Relaxed structures from a DFT study of interstitial H near the interface of Al2O3 on Si(001)

They can include metastable forms and reference structures, such as a clean host or a free molecule. Learned potentials proposed many of the starting structures, and made any amorphous part.

A periodic cell (Al54H5O93Si104, charge +1), relaxed in r2SCAN:
256
Lattice="10.8885 0 0 0 10.8885 0 0.0498 0.3116 31.9149" pbc="T T T"
O 1.467 4.239 0.038
O 4.093 7.01 0.133
Si 8.437 2.494 0.477
Si 0.259 5.299 0.511
Si 5.169 5.844 0.54
Si 6.038 10.395 0.496
Si 2.594 3.175 0.639
Si 3.143 8.208 0.713
Si 7.776 8.742 0.676
Si 10.697 0.305 0.762
Si 6.923 1.289 1.825
Si 9.618 4.094 1.821
Si 6.86 6.915 1.837
Si 1.412 6.965 1.782
Si 1.504 1.472 1.877
Si 4.134 4.285 1.974
Si 4.372 9.636 2.019
Si 9.441 9.691 2.035
Si 5.557 2.799 3.137
Si 8.251 5.516 3.141
Si 2.88 0.104 3.226
Si 0.067 8.285 3.192
Si 0.046 2.771 3.263
Si 2.729 5.628 3.284
Si 8.165 0.126 3.439
Si 5.589 8.21 3.38
Si 6.885 4.178 4.538
Si 4.19 1.497 4.587
Si 1.405 4.195 4.601
Si 9.588 6.902 4.552
Si 1.447 9.645 4.56
Si 9.598 1.479 4.69
Si 4.128 6.915 4.664
Si 6.869 9.594 4.755
Si 2.798 2.843 5.946
Si 5.518 5.526 5.943
Si 0.098 0.097 5.969
Si 5.487 0.121 6.014
Si 8.223 2.868 5.984
Si 0.049 5.559 5.957
Si 8.275 8.236 6.014
Si 2.777 8.301 5.979
Si 1.438 1.478 7.328
Si 6.872 1.49 7.35
Si 4.153 4.195 7.316
Si 9.579 4.222 7.346
Si 1.42 6.926 7.327
Si 6.865 6.89 7.337
Si 9.631 9.634 7.339
Si 4.116 9.652 7.363
Si 2.764 0.118 8.719
Si 8.255 0.116 8.686
Si 0.055 2.838 8.684
Si 5.498 2.856 8.693
Si 2.8 5.564 8.675
Si 8.227 5.565 8.719
Si 0.079 8.291 8.705
Si 5.503 8.278 8.688
Si 4.137 1.491 10.037
Si 1.42 4.212 10.028
Si 6.881 9.647 10.038
Si 9.587 1.482 10.083
Si 6.862 4.205 10.068
Si 4.15 6.917 10.067
Si 9.582 6.963 10.053
Si 1.405 9.651 10.096
Si 5.536 0.159 11.367
Si 2.759 2.831 11.385
Si 8.191 2.835 11.439
Si 0.06 5.596 11.37
Si 5.549 5.591 11.441
Si 2.776 8.274 11.423
Si 8.226 8.305 11.439
Si 0.039 0.118 11.476
Si 4.169 4.164 12.694
Si 9.549 4.278 12.707
Si 4.192 9.674 12.678
Si 1.413 1.505 12.806
Si 6.84 1.468 12.841
Si 1.39 6.92 12.786
Si 6.912 6.954 12.854
Si 9.526 9.67 12.857
Si 2.833 5.51 14.011
Si 10.85 2.93 14.056
Si 5.537 8.411 14.106
Si 2.859 10.981 14.065
Si 5.454 2.851 14.166
Si 8.283 5.564 14.227
Si 10.882 8.265 14.17
Si 8.158 11.026 14.285
Si 4.152 6.969 15.266
Si 1.443 4.189 15.363
Si 1.433 9.669 15.374
Si 9.501 1.657 15.527
Si 6.828 4.197 15.53
Si 4.097 1.471 15.563
Si 9.596 6.94 15.693
Si 6.767 9.678 15.726
Si 0.46 0.603 16.424
Si 2.153 2.287 16.573
Si 5.69 5.902 16.649
Si 2.67 8.135 16.62
Si 0.517 5.803 16.757
Si 7.95 2.739 17.038
Si 7.97 8.101 17.044
Si 5.588 0.434 17.093
O 1.576 7.011 17.177
O 6.849 6.902 17.312
O 6.964 1.39 17.508
H 4.894 5.35 17.761
O 3.592 8.733 17.792
H 0.148 0.336 17.859
O 2.167 2.372 18.239
O 0.419 5.039 18.204
O 8.514 8.764 18.413
O 8.263 3.371 18.47
O 5.183 0.396 18.729
Al 1.618 0.871 19.293
Al 1.061 3.639 19.257
O 1.516 10.046 19.283
Al 7.021 0.924 19.399
Al 3.725 8.304 19.456
O 8.782 0.65 19.609
O 2.502 4.692 19.587
O 5.433 7.659 19.593
O 0.359 2.061 19.75
Al 1.159 6.075 19.73
O 5.436 4.726 19.824
O 7.92 5.656 19.851
Al 8.648 9.681 19.933
Al 6.258 6.199 20.012
O 2.248 7.497 20.005
Al 7.603 3.815 20.131
O 10.686 7.243 20.084
O 6.568 2.32 20.32
Al 0.855 8.808 20.35
O 6.9 10.21 20.314
Al 4.452 0.23 20.418
O 2.907 1.073 20.508
Al 3.912 4.459 20.561
O 0.282 4.706 20.57
Al 9.819 1.626 20.662
Al 9.104 6.696 20.682
O 4.285 9.426 20.715
O 10.178 9.688 20.815
Al 6.031 8.751 20.968
O 8.072 8.166 21.086
O 9.051 3.174 21.156
O 4.143 3.076 21.625
O 6.108 6.658 21.778
O 5.211 0.764 21.946
O 3.41 5.536 21.993
O 10.54 0.971 22.141
Al 2.856 1.916 22.062
Al 5.847 2.529 22.063
O 6.915 4.093 22.053
Al 10.394 4.521 22.113
O 1.381 9.235 22.102
O 9.059 5.761 22.221
O 1.56 3.137 22.376
Al 10.665 10.056 22.541
Al 4.649 6.512 22.739
O 6.237 9.175 22.745
O 7.355 1.709 22.924
Al 8.186 8.497 22.893
Al 8.316 3.161 22.962
Al 2.169 4.691 22.956
O 0.713 5.647 23.014
Al 6.664 10.97 22.952
Al 7.206 5.62 23.082
O 9.977 8.336 23.16
O 2.155 0.922 23.322
O 3.985 8.016 23.262
Al 0.468 1.969 23.444
O 10.069 3.275 23.419
Al 2.408 8.777 23.403
O 8.348 10.253 23.352
Al 10.886 7.019 23.907
O 5.246 2.751 23.978
O 5.468 5.613 23.984
O 7.646 7.191 23.967
O 7.919 4.386 24.301
Al 4.959 9.201 24.291
O 10.864 10.691 24.327
O 2.959 4.195 24.443
O 1.456 7.827 24.547
O 5.668 10.851 24.506
Al 4.735 4.242 24.699
O 3.103 9.737 24.791
Al 9.21 10.455 24.902
Al 1.973 0.438 25.07
Al 4.978 1.436 25.085
O 0.964 2.123 25.259
O 10.237 6.173 25.306
Al 8.84 5.114 25.566
Al 7.39 7.72 25.647
O 3.345 1.571 25.67
O 5.704 8.335 25.661
Al 2.303 3.15 25.828
O 8.595 9.039 25.794
Al 2.006 8.503 26.149
O 8.585 0.615 26.225
O 4.5 4.361 26.483
O 7.716 6.152 26.46
O 5.804 1.984 26.568
O 1.861 4.899 26.64
O 1.409 10.283 26.568
O 9.865 4.261 26.755
Al 0.277 5.774 26.842
O 3.454 7.479 26.752
Al 7.319 1.381 27.147
Al 3.443 5.748 27.062
O 0.755 7.55 27.072
Al 5.161 8.165 27.433
Al 8.214 9.775 27.429
O 2.733 2.889 27.731
Al 4.71 2.88 27.689
O 7.179 8.345 27.732
Al 9.607 3.033 27.922
Al 0.374 10.912 27.86
O 7.91 2.706 28.106
O 9.916 9.768 28.095
Al 7.562 6.647 28.182
O 7.029 10.93 28.233
O 5.601 6.566 28.251
O 10.563 1.597 28.393
Al 10.66 8.135 28.407
O 4.621 9.471 28.402
O 0.457 5.322 28.641
O 9.369 6.997 28.571
Al 1.872 4.291 28.71
O 4.403 1.384 28.836
O 3.314 5.313 28.839
Al 2.686 1.622 29.015
O 5.593 3.792 28.953
Al 5.434 10.782 29.14
O 1.706 11.06 29.134
O 7.903 5.296 29.31
Al 4.992 5.41 29.422
Al 7.283 3.675 29.509
O 9.795 3.654 29.606
Al 9.77 5.524 29.599
O 0.78 8.429 29.727
O 1.586 2.815 29.863
Al 10.791 2.341 30.108
Al 1.642 9.726 30.305
O 5.74 10.902 30.85
O 5.573 5.497 31.03
O 7.603 3.059 31.087
O 10.305 6.042 31.167
H 8.359 8.729 31.222
H 10.412 9.829 31.19
O 0.232 10.49 31.319
H 3.443 2.89 31.443
O 2.878 9.545 31.416
O 9.958 1.834 31.692

A periodic cell (Al54H5O93Si104, charge +1), relaxed in r2SCAN:
256
Lattice="10.8885 0 0 0 10.8885 0 0.0498 0.3116 31.9149" pbc="T T T"
O 1.359 4.195 0.067
O 3.934 7.125 0.103
O 9.282 1.413 0.178
Si 0.183 5.281 0.547
Si 5.018 5.959 0.533
Si 5.926 10.43 0.522
Si 10.651 0.402 0.743
Si 8.086 2.689 0.72
Si 2.489 3.177 0.735
Si 7.665 8.764 0.671
Si 2.942 8.271 0.753
Si 1.307 6.948 1.843
Si 6.66 1.356 1.943
Si 9.498 4.181 1.915
Si 6.713 6.984 1.869
Si 9.45 9.645 1.918
Si 1.328 1.586 2.01
Si 4.024 4.363 1.993
Si 4.229 9.682 2.03
Si 5.359 2.859 3.24
Si 8.108 5.591 3.194
Si 10.847 8.275 3.229
Si 2.738 0.147 3.26
Si 8.141 0.154 3.346
Si 2.636 5.663 3.342
Si 10.798 2.869 3.384
Si 5.465 8.28 3.407
Si 6.769 4.214 4.584
Si 9.47 6.939 4.607
Si 1.336 9.659 4.586
Si 4.026 1.533 4.656
Si 9.479 1.496 4.723
Si 1.311 4.258 4.681
Si 4.034 6.961 4.704
Si 6.818 9.653 4.721
Si 10.884 0.12 5.994
Si 5.415 0.161 6.008
Si 2.672 2.878 6.022
Si 8.112 2.889 6.015
Si 5.418 5.566 5.985
Si 10.833 5.609 6.013
Si 2.679 8.334 6.014
Si 8.169 8.287 6.041
Si 1.33 1.491 7.374
Si 6.774 1.515 7.382
Si 4.063 4.224 7.356
Si 9.49 4.234 7.374
Si 6.778 6.922 7.367
Si 1.331 6.962 7.372
Si 4.051 9.678 7.369
Si 9.539 9.661 7.371
Si 2.695 0.137 8.733
Si 8.169 0.141 8.713
Si 5.413 2.882 8.726
Si 10.85 2.854 8.724
Si 2.713 5.588 8.71
Si 8.146 5.587 8.739
Si 5.42 8.303 8.716
Si 10.883 8.322 8.74
Si 4.064 1.503 10.06
Si 9.509 1.493 10.117
Si 1.344 4.221 10.056
Si 6.793 4.22 10.092
Si 4.078 6.931 10.093
Si 9.512 6.973 10.076
Si 1.342 9.667 10.118
Si 6.81 9.659 10.063
Si 5.47 0.171 11.386
Si 2.692 2.84 11.406
Si 10.88 5.607 11.394
Si 2.709 8.284 11.444
Si 10.868 0.129 11.498
Si 8.123 2.847 11.465
Si 5.486 5.603 11.463
Si 8.161 8.312 11.46
Si 4.117 4.162 12.709
Si 9.494 4.278 12.73
Si 4.137 9.673 12.69
Si 1.362 1.506 12.829
Si 1.334 6.922 12.805
Si 6.787 1.467 12.859
Si 6.86 6.953 12.875
Si 9.479 9.664 12.874
Si 2.783 5.508 14.02
Si 10.808 2.932 14.072
Si 5.488 8.412 14.117
Si 2.813 10.973 14.08
Si 5.407 2.848 14.181
Si 10.836 8.262 14.195
Si 8.232 5.559 14.25
Si 8.115 11.019 14.295
Si 4.112 6.96 15.269
Si 1.413 4.176 15.377
Si 1.397 9.66 15.396
Si 9.472 1.643 15.53
Si 4.077 1.446 15.57
Si 6.784 4.18 15.55
Si 9.567 6.917 15.712
Si 6.738 9.656 15.733
Si 0.429 0.596 16.44
Si 2.142 2.266 16.572
Si 2.645 8.125 16.633
Si 5.645 5.889 16.656
Si 0.499 5.786 16.78
Si 7.936 2.72 17.038
Si 7.943 8.072 17.048
Si 5.585 0.41 17.102
O 1.551 7.002 17.2
O 6.823 6.869 17.32
O 6.958 1.369 17.512
H 4.829 5.361 17.767
O 3.601 8.712 17.785
H 0.12 0.319 17.872
O 2.22 2.341 18.234
O 0.433 5.007 18.221
O 8.496 8.739 18.409
O 8.285 3.344 18.463
O 5.212 0.342 18.745
Al 1.116 3.613 19.246
Al 1.646 0.84 19.28
O 1.546 10.015 19.264
Al 7.047 0.878 19.402
Al 3.769 8.272 19.444
O 2.567 4.67 19.54
O 8.811 0.606 19.591
O 5.475 7.637 19.562
O 0.384 2.045 19.694
Al 1.219 6.041 19.726
O 5.501 4.692 19.804
O 7.977 5.625 19.832
Al 8.679 9.638 19.933
Al 6.315 6.177 19.961
O 2.299 7.466 20.001
Al 7.641 3.787 20.127
O 10.741 7.196 20.07
O 6.612 2.285 20.312
Al 0.902 8.769 20.337
O 6.94 10.175 20.356
Al 4.472 11.071 20.425
O 2.933 1.035 20.496
Al 3.967 4.422 20.529
Al 9.858 1.602 20.618
O 0.384 4.668 20.599
Al 9.168 6.642 20.675
O 4.319 9.378 20.722
O 10.219 9.626 20.789
Al 6.067 8.688 20.974
O 9.107 3.144 21.141
O 8.134 8.114 21.077
O 4.184 3.036 21.595
O 6.157 6.642 21.729
O 5.248 0.731 21.936
O 10.635 0.929 22.043
Al 2.884 1.89 22.042
Al 5.894 2.499 22.044
O 6.974 4.062 22.034
O 3.462 5.487 21.968
Al 10.477 4.451 22.133
O 1.427 9.195 22.095
O 9.132 5.701 22.209
O 1.603 3.094 22.402
Al 10.699 10.03 22.501
Al 4.708 6.468 22.699
O 6.274 9.127 22.74
O 7.412 1.668 22.891
Al 8.374 3.117 22.945
Al 8.268 8.445 22.872
Al 6.725 10.923 22.876
Al 2.23 4.647 22.951
O 0.772 5.601 23.058
Al 7.283 5.582 23.059
O 4.041 7.949 23.249
O 10.054 8.3 23.169
O 8.413 10.218 23.234
O 2.22 0.856 23.288
O 10.122 3.177 23.425
Al 2.489 8.754 23.381
Al 0.49 1.819 23.473
O 5.342 2.75 23.933
O 5.554 5.59 23.938
Al 0.077 6.995 23.935
O 7.719 7.144 23.938
O 10.825 10.794 24.247
O 8.004 4.354 24.286
Al 5.048 9.171 24.256
O 3.049 4.184 24.44
O 5.812 10.822 24.489
O 1.529 7.835 24.567
Al 4.829 4.232 24.668
O 3.266 9.742 24.698
Al 9.197 10.48 24.814
Al 2.214 0.419 25.029
Al 5.159 1.428 25.042
O 1.106 2.044 25.261
O 10.317 6.164 25.356
O 3.52 1.553 25.612
Al 8.92 5.074 25.565
Al 7.464 7.681 25.617
O 5.783 8.299 25.639
O 8.626 9.039 25.683
Al 2.405 3.113 25.788
O 8.61 0.596 26.18
Al 2.085 8.443 26.174
O 4.623 4.397 26.448
O 7.781 6.11 26.434
O 1.551 10.225 26.435
O 5.961 2.041 26.517
O 1.908 4.878 26.645
O 3.552 7.455 26.727
O 9.893 4.244 26.813
Al 0.313 5.772 26.919
Al 3.5 5.728 27.003
Al 7.412 1.369 27.167
O 0.878 7.535 27.192
Al 8.296 9.766 27.33
Al 5.278 8.133 27.411
O 2.902 2.872 27.622
Al 4.844 2.915 27.628
O 7.323 8.308 27.679
Al 0.484 10.885 27.666
O 10.013 9.762 27.921
Al 9.693 3.01 27.994
O 10.735 1.585 28.185
O 8.003 2.627 28.216
Al 7.687 6.6 28.159
O 7.13 10.892 28.224
O 5.745 6.568 28.273
O 4.743 9.433 28.382
O 9.504 6.903 28.526
Al 10.697 8.165 28.468
Al 1.998 4.242 28.637
O 4.571 1.368 28.735
O 0.535 5.207 28.681
O 3.392 5.322 28.778
Al 2.858 1.558 28.863
O 5.653 3.819 28.949
O 1.81 11.038 28.968
Al 5.536 10.751 29.115
O 8.054 5.199 29.271
Al 5.041 5.441 29.407
Al 7.312 3.647 29.542
Al 9.874 5.413 29.623
O 9.99 3.424 29.736
O 1.838 2.773 29.757
Al 0.237 2.084 29.928
O 0.551 8.667 29.896
Al 1.363 10.034 30.396
O 5.715 10.926 30.85
O 0.304 0.598 31.019
O 5.494 5.606 31.045
O 7.476 3.196 31.189
O 10.271 6.03 31.181
H 8.117 8.714 31.191
H 8.791 1.175 31.497
H 3.335 2.794 31.603
O 2.488 9.704 31.611

A periodic cell (Al54H5O93Si104, charge +1), relaxed in r2SCAN:
256
Lattice="10.8885 0 0 0 10.8885 0 0.0498 0.3116 31.9149" pbc="T T T"
O 1.45 4.257 0.012
O 4.026 7.071 0.104
Si 8.35 2.589 0.537
Si 0.274 5.335 0.523
Si 5.112 5.909 0.532
Si 5.99 10.447 0.484
Si 7.719 8.777 0.631
Si 10.67 0.449 0.699
Si 2.565 3.198 0.679
Si 3.038 8.222 0.727
Si 6.856 1.348 1.839
Si 9.55 4.203 1.82
Si 6.795 6.985 1.833
Si 1.426 1.563 1.941
Si 1.391 6.961 1.857
Si 9.476 9.7 1.887
Si 4.102 4.34 1.981
Si 4.291 9.694 1.977
Si 8.2 5.608 3.15
Si 2.829 0.167 3.226
Si 5.509 2.845 3.154
Si 0.023 8.328 3.186
Si 8.194 0.149 3.349
Si 10.885 2.887 3.286
Si 2.719 5.651 3.333
Si 5.525 8.283 3.358
Si 6.855 4.229 4.536
Si 4.147 1.544 4.597
Si 1.37 4.25 4.643
Si 9.548 6.965 4.564
Si 1.411 9.69 4.553
Si 9.561 1.527 4.662
Si 4.106 6.974 4.678
Si 6.865 9.651 4.701
Si 5.493 5.573 5.947
Si 0.064 0.149 5.954
Si 5.48 0.167 5.989
Si 2.761 2.88 5.965
Si 8.189 2.904 5.974
Si 0.013 5.622 5.973
Si 2.742 8.35 5.981
Si 8.233 8.294 6.01
Si 1.406 1.508 7.334
Si 6.845 1.531 7.348
Si 4.127 4.237 7.317
Si 9.553 4.255 7.341
Si 6.843 6.932 7.339
Si 1.392 6.976 7.339
Si 4.106 9.694 7.346
Si 9.599 9.684 7.33
Si 2.749 0.15 8.712
Si 8.23 0.157 8.686
Si 0.028 2.872 8.687
Si 5.472 2.894 8.693
Si 2.773 5.601 8.677
Si 8.204 5.598 8.716
Si 0.048 8.339 8.705
Si 5.478 8.314 8.687
Si 4.117 1.521 10.036
Si 1.399 4.24 10.029
Si 6.863 9.677 10.037
Si 9.567 1.513 10.087
Si 6.843 4.235 10.068
Si 4.13 6.947 10.067
Si 9.563 6.993 10.05
Si 1.389 9.683 10.094
Si 5.518 0.186 11.364
Si 2.741 2.857 11.385
Si 8.173 2.863 11.441
Si 0.04 5.623 11.37
Si 5.53 5.617 11.442
Si 2.755 8.299 11.422
Si 8.206 8.329 11.438
Si 0.024 0.146 11.476
Si 4.157 4.183 12.696
Si 9.536 4.299 12.71
Si 4.178 9.693 12.672
Si 1.4 1.526 12.809
Si 6.827 1.488 12.84
Si 1.376 6.939 12.787
Si 6.899 6.972 12.855
Si 9.516 9.687 12.855
Si 2.817 5.525 14.012
Si 10.839 2.949 14.06
Si 5.522 8.427 14.103
Si 2.849 10.995 14.062
Si 5.445 2.867 14.168
Si 8.268 5.578 14.232
Si 10.87 8.28 14.174
Si 8.147 0.152 14.282
Si 4.143 6.979 15.264
Si 1.438 4.198 15.37
Si 1.43 9.679 15.374
Si 9.495 1.665 15.526
Si 6.82 4.202 15.54
Si 4.097 1.475 15.559
Si 9.591 6.945 15.696
Si 6.761 9.683 15.721
Si 0.457 0.613 16.42
Si 2.159 2.289 16.571
Si 2.666 8.143 16.623
Si 5.677 5.908 16.652
Si 0.515 5.809 16.768
Si 7.949 2.736 17.044
Si 7.962 8.1 17.038
Si 5.588 0.432 17.094
O 1.57 7.021 17.18
O 6.84 6.904 17.312
O 6.961 1.388 17.513
H 4.875 5.366 17.767
O 3.596 8.729 17.797
H 0.147 0.331 17.852
O 2.204 2.36 18.237
O 0.43 5.04 18.217
O 8.503 8.758 18.409
O 8.275 3.353 18.48
O 5.196 0.376 18.738
Al 1.086 3.63 19.244
Al 1.617 0.858 19.279
O 1.508 10.033 19.28
Al 7.024 0.899 19.404
Al 3.737 8.28 19.454
O 8.786 0.622 19.602
O 2.53 4.681 19.573
O 5.439 7.63 19.602
O 0.352 2.062 19.686
Al 1.18 6.054 19.744
O 5.46 4.695 19.832
O 7.937 5.629 19.859
Al 8.65 9.653 19.934
Al 6.276 6.174 20.017
O 2.26 7.482 20.01
Al 7.616 3.793 20.14
O 10.703 7.21 20.093
O 6.585 2.297 20.329
Al 0.865 8.785 20.347
O 6.911 10.187 20.344
Al 4.443 0.211 20.417
O 2.898 1.054 20.508
Al 9.834 1.619 20.623
Al 3.929 4.431 20.56
O 0.327 4.678 20.595
Al 9.129 6.652 20.695
O 4.288 9.405 20.712
O 10.176 9.634 20.806
Al 6.03 8.722 20.974
O 8.084 8.122 21.088
O 9.075 3.155 21.164
O 4.145 3.046 21.63
O 6.121 6.622 21.782
O 5.216 0.741 21.94
O 10.615 0.94 22.044
O 3.418 5.502 21.992
Al 2.843 1.894 22.063
Al 5.858 2.506 22.067
O 6.936 4.063 22.066
Al 10.429 4.448 22.135
O 1.389 9.221 22.107
O 9.093 5.715 22.233
O 1.544 3.089 22.4
Al 10.659 10.046 22.51
Al 4.661 6.473 22.741
O 6.222 9.138 22.747
O 7.372 1.672 22.918
Al 8.215 8.453 22.883
Al 6.667 10.935 22.908
Al 8.33 3.125 22.974
Al 2.182 4.641 22.955
O 0.726 5.598 23.064
Al 7.231 5.588 23.091
O 10.004 8.321 23.181
O 2.209 0.867 23.337
O 3.995 7.974 23.266
O 8.341 10.218 23.283
O 10.076 3.183 23.447
Al 2.438 8.772 23.397
Al 0.439 1.827 23.494
Al 10.913 6.997 23.927
O 5.305 2.739 23.975
O 5.494 5.59 23.991
O 7.673 7.159 23.964
O 10.759 10.828 24.247
O 7.962 4.365 24.316
Al 5.003 9.17 24.281
O 3.005 4.137 24.415
O 5.726 10.828 24.506
O 1.475 7.84 24.56
Al 4.762 4.217 24.698
O 3.193 9.717 24.785
Al 9.151 10.479 24.844
Al 2.158 0.462 25.084
Al 5.09 1.432 25.094
O 1.052 2.065 25.293
O 10.262 6.194 25.362
Al 8.88 5.091 25.589
Al 7.425 7.69 25.642
O 3.461 1.585 25.713
O 5.742 8.304 25.662
O 8.599 9.042 25.745
Al 2.329 3.176 25.835
Al 2.07 8.492 26.139
O 8.577 0.593 26.225
O 1.428 10.263 26.428
O 4.493 4.341 26.483
O 1.868 4.931 26.527
O 7.738 6.122 26.465
O 5.891 2.024 26.573
O 9.893 4.261 26.812
O 3.496 7.447 26.754
Al 0.316 5.753 26.88
Al 3.406 5.712 27.049
Al 7.376 1.405 27.193
O 0.85 7.567 27.169
Al 5.197 8.125 27.422
Al 8.217 9.793 27.374
O 2.707 2.896 27.733
Al 4.721 2.866 27.67
O 7.262 8.323 27.728
Al 0.384 10.95 27.676
Al 9.686 3.043 28.013
O 9.96 9.778 28.001
O 7.982 2.695 28.181
Al 7.606 6.614 28.186
O 7.056 10.927 28.238
O 10.614 1.575 28.343
O 5.665 6.555 28.273
Al 10.604 8.165 28.341
O 4.675 9.444 28.373
O 9.448 6.921 28.533
O 0.539 5.257 28.663
O 4.403 1.354 28.764
O 3.317 5.288 28.839
Al 2.676 1.526 28.93
O 5.602 3.788 28.945
Al 1.914 4.192 28.875
O 1.744 10.902 28.927
Al 5.449 10.77 29.116
O 7.988 5.261 29.323
Al 4.997 5.408 29.417
Al 7.277 3.673 29.53
Al 9.846 5.45 29.615
O 9.934 3.574 29.712
O 1.641 2.677 29.899
O 0.442 8.518 29.94
Al 10.836 2.104 30.206
Al 1.358 9.976 30.389
H 0.28 7.749 30.553
O 5.676 10.935 30.834
O 0.351 0.412 31.03
O 5.536 5.548 31.03
O 7.531 3.153 31.134
O 10.485 6.219 31.087
H 8.197 8.715 31.158
H 3.433 2.902 31.508
O 2.547 9.486 31.451
O 9.781 1.998 31.871
